Relaxed point defects in CdTeIn4As4 (I-4)

Each is one defect in a periodic cell, named by the atoms that it adds and removes. Nearby atoms may have rearranged, and its site needn't be the most stable one. Unless it was free, the lattice is the bulk crystal's, which may come from another functional.

One Cd vacancy (As24Cd5In24Te6), relaxed in r2SCAN+rVV10:
59
Lattice="4.8802 4.8802 9.2687 0 0 18.5375 9.7603 -9.7603 0" pbc="T T T"
As 1.635 -0.891 1.335
Cd 4.88 -4.88 3.077
In 8.697 -7.068 3.186
As 10.771 -7.845 4.617
As 6.791 -5.91 4.602
In 7.671 -3.869 5.99
In 11.941 -5.975 6.07
Cd 0 0 6.137
In 3.843 -2.078 6.337
Te 9.768 -4.895 7.724
As 5.881 -2.985 7.712
As 1.914 -0.955 7.716
As 3.975 3.228 7.924
In 2.833 1.135 9.03
In 7.003 -1.047 9.087
Cd 4.88 -4.88 9.271
In 8.727 -7.01 9.44
In 10.906 -2.84 9.513
As 13.005 -3.99 10.604
As 10.787 -7.867 10.811
As 6.786 -5.892 10.817
As 8.801 -1.931 10.806
Te 4.887 -0.001 10.807
In 11.92 -5.857 12.1
In 7.683 -3.854 12.194
Cd 0 0 12.371
In 3.838 -2.086 12.548
In 5.943 2.188 12.454
Te 9.788 -4.932 13.902
As 5.885 -2.982 13.911
As 1.903 -0.984 13.931
As 7.85 1.03 13.871
As 3.869 2.964 13.886
In 6.97 -1.011 15.259
In 2.7 1.095 15.339
Cd 4.88 -4.88 15.471
In 10.797 -2.802 15.606
In 8.782 -7.044 15.706
As 6.785 -5.906 17.005
As 12.726 -3.925 16.985
As 8.759 -1.895 16.981
Te 4.873 0.015 16.993
As 10.666 -8.108 17.192
In 11.807 -6.015 18.298
In 7.637 -3.833 18.356
In 5.913 2.13 18.709
In 3.735 -2.04 18.781
Te 9.753 -4.879 20.076
As 5.839 -2.949 20.075
As 7.854 1.012 20.085
As 3.853 2.987 20.08
In 2.721 0.977 21.369
In 6.958 -1.027 21.462
In 10.803 -2.794 21.816
As 12.737 -3.896 23.2
As 8.755 -1.898 23.18
Te 4.853 0.052 23.171
In 5.859 2.164 24.974
As 7.855 1.026 26.273
